Relaxed point defects in VSiO3 (C2/c)

Each is one defect in a periodic cell, named by the atoms that it adds and removes. Nearby atoms may have rearranged, and its site needn't be the most stable one. Unless it was free, the lattice is the bulk crystal's, which may come from another functional.

One O vacancy (O71Si24V24), relaxed in r2SCAN+U:
119
Lattice="-0.9177 8.9845 4.888 -9.5775 -8.9845 -0.0598 -0.9177 -17.9691 4.888" pbc="T T T"
O -8.492 -9.793 0.671
O -3.712 -5.331 0.704
O -3.721 -2.095 0.707
Si -6.897 -9.8 0.971
Si -2.118 -5.301 1.006
V -9.737 -8.058 1.15
V -9.8 -11.431 1.156
V -5.026 -6.956 1.193
V -5.049 -3.678 1.2
Si -8.024 -5.499 1.294
Si -3.116 -0.806 1.405
O -6.311 -11.081 1.692
O -1.522 -6.582 1.723
O -6.395 -5.397 1.653
O -1.513 -0.789 1.692
O -6.578 -8.484 1.968
O -1.791 -3.99 2.001
O -8.703 -13.986 2.82
O -8.741 -5.04 2.809
O -3.914 -9.5 2.857
O -3.901 -0.513 2.856
O -8.952 -17.142 3.115
O -4.17 -12.646 3.138
O -8.973 -11.393 3.097
O -8.949 -8.159 3.112
O -4.187 -6.909 3.127
O -4.17 -3.679 3.146
O -8.978 -2.422 3.094
O -4.189 2.08 3.132
Si -7.359 -17.168 3.419
Si -2.578 -12.666 3.444
Si -7.354 -8.19 3.424
Si -2.576 -3.7 3.452
V -10.262 -15.514 3.602
V -5.478 -14.321 3.632
V -5.477 -11.023 3.636
V -10.257 -6.521 3.605
V -5.497 -5.352 3.608
V -5.479 -2.051 3.63
V -0.688 -9.832 3.665
V -0.688 -0.845 3.663
Si -8.382 -12.675 3.816
Si -3.591 -8.185 3.85
Si -8.388 -3.726 3.781
Si -3.588 0.802 3.85
O -6.765 -15.888 4.139
O -6.789 -12.646 4.125
O -6.795 -3.682 4.106
O -1.989 -11.389 4.169
O -1.998 -8.151 4.16
O -6.764 -6.917 4.151
O -1.981 -2.415 4.166
O -1.995 0.835 4.153
O -7.036 -18.481 4.414
O -2.256 -13.983 4.438
O -7.038 -9.506 4.414
O -7.036 -0.517 4.408
O -2.253 3.984 4.443
O -2.244 -5.011 4.451
O -9.197 -22.008 5.262
O -4.365 -17.462 5.299
O -9.163 -12.973 5.268
O -4.366 -8.478 5.305
O -9.161 -3.993 5.255
O -4.371 0.503 5.299
O -9.431 -15.568 5.542
O -9.432 -6.585 5.544
O -9.414 -18.804 5.56
O -4.626 -14.314 5.59
O -4.647 -11.069 5.58
O -9.411 -9.825 5.56
O -4.616 -5.344 5.58
O -4.648 -2.09 5.571
Si -7.821 -18.782 5.861
Si -3.035 -14.273 5.891
Si -7.819 -9.798 5.868
Si -3.026 -5.306 5.904
V -10.714 -20.449 6.043
V -10.723 -17.128 6.057
V -5.935 -15.941 6.078
V -5.938 -12.638 6.083
V -5.931 -6.959 6.085
V -5.938 -3.663 6.064
V -1.147 -2.465 6.11
V -1.147 0.836 6.109
Si -8.84 -14.286 6.262
Si -4.043 -9.793 6.298
Si -8.84 -5.299 6.254
Si -4.052 -0.812 6.291
O -7.231 -20.061 6.582
O -2.424 -15.552 6.604
O -7.248 -14.315 6.57
O -7.225 -11.074 6.594
O -2.448 -9.825 6.598
O -7.246 -5.332 6.566
O -2.459 -0.84 6.597
O -2.414 -6.562 6.665
O -7.498 -17.467 6.856
O -2.718 -12.965 6.886
O -7.494 -8.482 6.858
O -2.713 -3.979 6.884
O -9.625 -13.995 7.712
O -4.809 -9.488 7.756
O -9.872 -17.119 8.019
O -5.087 -12.645 8.039
O -9.899 -11.405 7.996
O -5.092 -6.896 8.023
Si -8.274 -17.171 8.305
Si -3.493 -12.67 8.341
V -11.176 -18.813 8.49
V -6.401 -14.321 8.528
V -6.395 -11.023 8.538
V -11.151 -15.475 8.55
Si -9.315 -12.687 8.728
Si -4.49 -8.17 8.746
O -7.698 -15.888 9.032
O -7.716 -12.648 9.019
O -2.898 -11.388 9.057
O -2.893 -8.123 9.059

One Si vacancy (O72Si23V24, net moment 0.9 μB), relaxed in r2SCAN+U:
119
Lattice="-0.9177 8.9845 4.888 -9.5775 -8.9845 -0.0598 -0.9177 -17.9691 4.888" pbc="T T T"
O -8.573 -6.952 0.494
O -8.52 -9.789 0.696
O -3.689 -5.26 0.663
O -3.749 -2.144 0.713
Si -6.916 -9.756 0.986
Si -2.101 -5.28 0.997
V -9.759 -8.065 1.123
V -9.793 -11.434 1.176
V -5.03 -6.891 1.179
V -5.085 -3.662 1.188
Si -3.141 -0.834 1.407
O -6.307 -11.029 1.707
O -1.552 -6.571 1.733
O -1.548 -0.825 1.705
O -5.933 -5.229 1.823
O -6.565 -8.437 1.966
O -1.799 -3.972 2.003
O -3.926 -9.461 2.846
O -3.927 -0.515 2.849
O -8.706 -13.991 2.87
O -8.951 -17.136 3.12
O -8.977 -11.386 3.124
O -8.963 -8.124 3.094
O -8.914 -5.145 3.138
O -4.204 -3.672 3.14
O -8.955 -2.458 3.074
O -4.178 2.091 3.127
O -4.162 -12.641 3.151
O -4.222 -6.86 3.166
Si -7.358 -17.167 3.423
Si -7.367 -8.114 3.389
Si -2.591 -3.68 3.443
Si -2.564 -12.685 3.466
V -10.244 -18.832 3.583
V -10.26 -15.503 3.61
V -5.469 -14.326 3.648
V -5.477 -11.002 3.636
V -10.236 -6.497 3.63
V -5.555 -5.327 3.635
V -5.526 -2.049 3.666
V -0.693 -0.834 3.662
Si -8.381 -12.666 3.843
Si -3.598 -8.16 3.85
Si -8.456 -3.802 3.816
Si -3.594 0.803 3.841
Si -8.455 -21.618 3.887
O -6.76 -15.893 4.147
O -6.78 -12.639 4.126
O -2.003 -8.141 4.131
O -6.74 -6.856 4.147
O -6.807 -3.73 4.123
O -1.97 -11.402 4.192
O -2.016 -2.388 4.151
O -2.002 0.833 4.151
O -7.026 -18.489 4.411
O -2.253 -14.019 4.433
O -7.04 -9.428 4.397
O -2.269 -4.987 4.437
O -7.061 -0.508 4.415
O -2.225 3.982 4.444
O -9.312 -21.75 5.209
O -4.379 -17.51 5.278
O -9.161 -12.95 5.293
O -4.354 -8.485 5.308
O -4.387 0.507 5.286
O -9.135 -3.873 5.404
O -9.408 -9.789 5.543
O -4.645 -5.321 5.543
O -9.401 -18.82 5.553
O -9.438 -15.541 5.554
O -4.6 -14.341 5.601
O -4.623 -11.084 5.558
O -9.469 -6.539 5.572
O -4.665 -2.084 5.582
Si -7.813 -9.768 5.844
Si -7.81 -18.795 5.857
Si -2.998 -14.312 5.895
Si -3.042 -5.292 5.89
V -10.611 -20.514 6.021
V -10.713 -11.43 6.029
V -5.937 -15.943 6.083
V -5.917 -12.642 6.073
V -1.142 -8.149 6.08
V -5.941 -6.965 6.105
V -5.966 -3.638 6.095
V -1.16 0.853 6.119
Si -8.849 -14.264 6.295
Si -4.012 -9.815 6.282
Si -8.854 -5.256 6.286
Si -4.061 -0.798 6.288
O -7.188 -11.044 6.548
O -7.186 -20.073 6.58
O -2.424 -15.619 6.621
O -7.244 -14.306 6.565
O -2.415 -9.869 6.577
O -2.447 -6.574 6.6
O -7.25 -5.338 6.583
O -2.468 -0.832 6.59
O -7.48 -17.491 6.858
O -2.693 -12.997 6.878
O -7.492 -8.466 6.859
O -2.728 -3.983 6.884
O -9.617 -13.975 7.741
O -4.802 -9.516 7.73
O -9.861 -17.161 7.936
O -9.818 -11.357 7.89
O -5.064 -12.644 8.028
O -5.102 -6.922 8.022
Si -8.282 -17.164 8.299
Si -3.463 -12.681 8.326
V -11.154 -18.838 8.479
V -11.123 -15.521 8.496
V -6.401 -14.307 8.51
V -6.392 -11.031 8.5
Si -4.497 -8.205 8.729
O -7.664 -15.893 9.012
O -2.901 -8.163 9.033
O -7.72 -12.63 9.068
O -2.884 -11.398 9.057
